Relaxed structures: P63/mmc ZrNi3(0001) on P-3m1 La2O3(0001)

4 cells of ZrNi3(0001) on 7 of La2O3(0001), with [2-1-10] along [5-4-10]; the film is strained by −1.1% and −1.1% in the plane and +1.1% along its normal. The learned potential PET-MAD placed the film on the substrate, for up to three pairs of terminations. DFT then relaxed up to 6 Å on each side of the interface, with the rest of the substrate held and the rest of the film rigid, and the same atoms of each slab alone.

The interface (42 La, 72 Ni, 63 O and 24 Zr atoms), relaxed in r2SCAN+rVV10:
201
Lattice="-1.9621 10.1951 0 -7.8482 -6.7967 0 0 0 43.2" pbc="T T F"
O -7.849 -4.535 6.863
O -5.888 -1.136 6.863
O -1.963 -1.136 6.863
O -7.849 2.262 6.863
O -3.925 2.262 6.863
O -5.887 5.66 6.863
O -1.963 5.66 6.863
La -7.851 -2.271 7.491
La -3.927 -2.271 7.491
La -5.889 1.127 7.491
La -1.965 1.127 7.491
La -7.851 4.525 7.491
La -3.927 4.525 7.491
La -1.965 7.924 7.491
O -7.846 -6.79 9.026
O -5.883 -3.392 9.026
O -7.846 0.007 9.026
O -3.921 0.007 9.026
O -5.883 3.405 9.026
O -1.959 3.405 9.026
O -3.921 6.803 9.026
La -7.851 -4.533 10.52
La -5.889 -1.135 10.52
La -1.965 -1.135 10.52
La -7.851 2.263 10.52
La -3.927 2.263 10.52
La -5.889 5.662 10.52
La -1.965 5.662 10.52
O -7.846 -2.265 11.194
O -3.922 -2.265 11.194
O -5.884 1.134 11.194
O -1.96 1.134 11.194
O -7.846 4.532 11.194
O -3.922 4.532 11.194
O -1.96 7.93 11.194
O -7.848 -4.531 12.96
O -5.886 -1.133 12.96
O -1.962 -1.133 12.96
O -7.848 2.266 12.96
O -3.924 2.266 12.96
O -5.886 5.664 12.96
O -1.962 5.664 12.96
La -7.848 -2.266 13.618
La -3.924 -2.266 13.618
La -5.886 1.133 13.618
La -1.962 1.133 13.618
La -7.848 4.531 13.618
La -3.924 4.531 13.618
La -1.962 7.929 13.618
O -5.886 -3.398 15.108
O -7.848 0 15.108
O -3.924 0 15.108
O 0 0 15.108
O -5.886 3.398 15.108
O -1.962 3.398 15.108
O -3.924 6.797 15.108
La -7.848 -4.531 16.599
La -5.886 -1.133 16.599
La -1.962 -1.133 16.599
La -7.848 2.266 16.599
La -3.924 2.266 16.599
La -5.886 5.664 16.599
La -1.962 5.664 16.599
O -7.848 -2.266 17.257
O -3.924 -2.266 17.257
O -5.886 1.133 17.257
O -1.962 1.133 17.257
O -7.848 4.531 17.257
O -3.924 4.531 17.257
O -1.962 7.929 17.257
O -7.816 -4.429 19.048
O -5.835 -1.187 19.023
O -1.98 -1.147 19.025
O -7.918 2.273 19.111
O -5.989 5.618 19.065
O -1.853 5.692 19.06
O -3.942 2.276 19.247
La -5.95 1.105 19.656
La -1.905 1.116 19.652
La -3.903 4.643 19.655
La -3.854 -2.339 19.785
La -7.777 -2.214 19.776
La -7.936 4.503 19.811
La -2.068 7.921 19.81
O -3.951 6.593 20.889
O -0.366 0.435 21.201
O -3.65 -0.136 21.431
O -6.934 0.039 21.436
O -6.091 3.297 21.423
O -2.028 3.651 21.395
O -5.91 -3.387 21.57
La -3.934 2.262 22.147
O -1.847 7.914 22.234
La -5.441 -1.201 22.902
La -1.621 -0.749 22.913
La -2.514 5.783 22.948
La -8.05 -4.08 22.962
La -7.612 1.793 22.982
La -6.273 5.273 23.033
O -3.162 -2.702 23.392
O -8.036 -1.631 23.42
O -8.429 4.126 23.427
O -2.276 1.608 23.717
O -4.203 4.062 23.676
O -5.248 1.182 23.788
Zr -3.932 2.251 25.337
Zr -7.857 -1.23 25.456
Zr -8.777 3.993 25.479
Zr -4.949 7.373 25.456
Ni -5.963 0.591 25.562
Ni -1.493 1.313 25.555
Ni -4.339 4.812 25.563
Ni -5.441 -2.062 25.746
Ni -8.397 1.393 25.709
Ni -2.429 6.535 25.713
Ni -2.911 9 25.702
Ni -7.284 -3.715 25.761
Ni -3.429 -0.328 25.767
Ni -6.398 3.1 25.79
Ni -1.954 3.946 25.787
Ni -6.881 5.714 25.768
Ni -7.308 0.35 27.697
Ni -0.6 0.266 27.702
Ni -2.91 1.092 27.703
Ni -5.437 1.935 27.713
Ni -3.438 3.713 27.715
Ni -3.877 6.127 27.705
Ni -6.342 -4.766 27.82
Ni -4.492 -3.134 27.814
Ni -6.83 -2.348 27.809
Ni -2.431 -1.349 27.766
Zr -4.926 -0.584 27.821
Ni -7.793 2.747 27.775
Zr -0.98 2.796 27.83
Zr -5.877 4.522 27.833
Ni -1.559 5.344 27.77
Zr -1.967 7.912 27.873
Ni -7.266 -3.682 29.938
Ni -5.433 -2.092 29.936
Zr -7.853 -1.146 29.902
Ni -3.346 -0.278 29.913
Ni -5.954 0.624 29.912
Ni -1.514 1.301 29.915
Ni -8.233 1.414 29.915
Zr -3.928 2.249 29.886
Ni -6.409 3 29.918
Zr -8.837 3.945 29.905
Ni -2.033 4.018 29.917
Ni -4.318 4.814 29.915
Ni -6.934 5.721 29.938
Ni -2.496 6.392 29.915
Zr -4.904 7.347 29.904
Ni -3.019 9.132 29.913
Ni -6.349 -4.738 32.051
Ni -4.518 -3.152 32.051
Ni -6.808 -2.358 32.052
Ni -2.425 -1.34 32.051
Zr -4.91 -0.585 32.064
Ni -0.594 0.246 32.051
Ni -7.33 0.36 32.051
Ni -2.884 1.041 32.052
Ni -5.499 1.946 32.051
Ni -7.789 2.74 32.052
Zr -0.986 2.814 32.064
Ni -3.406 3.758 32.051
Zr -5.891 4.513 32.064
Ni -1.575 5.344 32.051
Ni -3.865 6.138 32.052
Zr -1.967 7.911 32.064
Ni -7.287 -3.684 34.209
Ni -5.426 -2.071 34.211
Zr -7.854 -1.15 34.189
Ni -3.363 -0.285 34.209
Ni -5.941 0.606 34.209
Ni -1.502 1.327 34.211
Ni -8.268 1.414 34.209
Zr -3.93 2.248 34.189
Ni -6.407 3.027 34.211
Zr -8.835 3.948 34.189
Ni -2.017 4.005 34.209
Ni -4.344 4.812 34.209
Ni -6.922 5.704 34.209
Ni -2.483 6.425 34.211
Zr -4.911 7.346 34.189
Ni -2.998 9.102 34.209
Ni -6.375 -4.814 36.279
Ni -4.44 -3.138 36.281
Ni -6.859 -2.295 36.282
Ni -2.451 -1.416 36.279
Ni -7.356 0.283 36.279
Ni -0.516 0.26 36.281
Ni -2.935 1.103 36.282
Ni -5.421 1.96 36.281
Ni -7.84 2.803 36.282
Ni -3.432 3.682 36.279
Ni -1.497 5.358 36.281
Ni -3.916 6.201 36.282
Zr -4.907 -0.582 36.362
Zr -0.983 2.816 36.362
Zr -5.888 4.515 36.362
Zr -1.964 7.914 36.362

The strained slab of P63/mmc ZrNi3(0001) alone (72 Ni and 24 Zr atoms), relaxed in r2SCAN+rVV10:
96
Lattice="-1.9621 10.1951 0 -7.8482 -6.7967 0 0 0 24" pbc="T T F"
Zr -7.892 -1.133 6.65
Zr -3.968 2.265 6.65
Zr -8.873 3.964 6.65
Zr -4.949 7.363 6.65
Ni -7.413 -3.684 6.72
Ni -5.434 -1.969 6.719
Ni -3.489 -0.286 6.72
Ni -5.922 0.557 6.72
Ni -8.394 1.414 6.72
Ni -1.51 1.429 6.719
Ni -6.416 3.128 6.719
Ni -1.998 3.956 6.72
Ni -4.47 4.812 6.72
Ni -6.903 5.655 6.72
Ni -2.491 6.527 6.719
Ni -2.979 9.053 6.72
Ni -6.394 -4.737 8.777
Ni -4.537 -3.127 8.778
Ni -6.856 -2.324 8.778
Ni -2.469 -1.339 8.777
Zr -4.947 -0.563 8.823
Ni -0.613 0.271 8.778
Ni -7.375 0.36 8.777
Ni -2.931 1.075 8.778
Ni -5.518 1.971 8.778
Ni -7.837 2.774 8.778
Zr -1.023 2.836 8.823
Ni -3.45 3.758 8.777
Zr -5.928 4.535 8.823
Ni -1.594 5.369 8.778
Ni -3.913 6.172 8.778
Zr -2.004 7.933 8.823
Ni -7.303 -3.662 10.94
Ni -5.471 -2.075 10.939
Zr -7.891 -1.13 10.915
Ni -3.379 -0.263 10.94
Ni -5.994 0.642 10.94
Ni -1.547 1.324 10.939
Ni -8.284 1.436 10.94
Zr -3.967 2.268 10.915
Ni -6.452 3.023 10.939
Zr -8.872 3.967 10.915
Ni -2.07 4.041 10.94
Ni -4.36 4.834 10.94
Ni -6.975 5.74 10.94
Ni -2.528 6.421 10.939
Zr -4.948 7.365 10.915
Ni -3.051 9.138 10.94
Ni -6.387 -4.72 13.066
Ni -4.556 -3.134 13.067
Ni -6.846 -2.34 13.067
Ni -2.463 -1.321 13.066
Zr -4.948 -0.566 13.08
Ni -0.632 0.265 13.067
Ni -7.368 0.378 13.066
Ni -2.922 1.059 13.067
Ni -5.537 1.964 13.067
Ni -7.827 2.758 13.067
Zr -1.024 2.832 13.08
Ni -3.444 3.776 13.066
Zr -5.929 4.531 13.08
Ni -1.613 5.362 13.067
Ni -3.903 6.156 13.067
Zr -2.005 7.929 13.08
Ni -7.325 -3.665 15.224
Ni -5.464 -2.053 15.227
Zr -7.892 -1.132 15.205
Ni -3.401 -0.267 15.224
Ni -5.979 0.625 15.224
Ni -1.54 1.346 15.227
Ni -8.306 1.432 15.224
Zr -3.968 2.267 15.205
Ni -6.445 3.045 15.227
Zr -8.873 3.966 15.205
Ni -2.055 4.023 15.224
Ni -4.382 4.831 15.224
Ni -6.96 5.722 15.224
Ni -2.521 6.443 15.227
Zr -4.949 7.364 15.205
Ni -3.036 9.12 15.224
Ni -6.413 -4.796 17.295
Ni -4.478 -3.12 17.296
Ni -6.897 -2.277 17.297
Ni -2.488 -1.398 17.295
Ni -7.394 0.301 17.295
Ni -0.554 0.279 17.296
Ni -2.973 1.121 17.297
Ni -5.459 1.978 17.296
Ni -7.878 2.821 17.297
Ni -3.47 3.7 17.295
Ni -1.535 5.376 17.296
Ni -3.954 6.219 17.297
Zr -4.945 -0.564 17.378
Zr -1.021 2.834 17.378
Zr -5.926 4.534 17.378
Zr -2.002 7.932 17.378
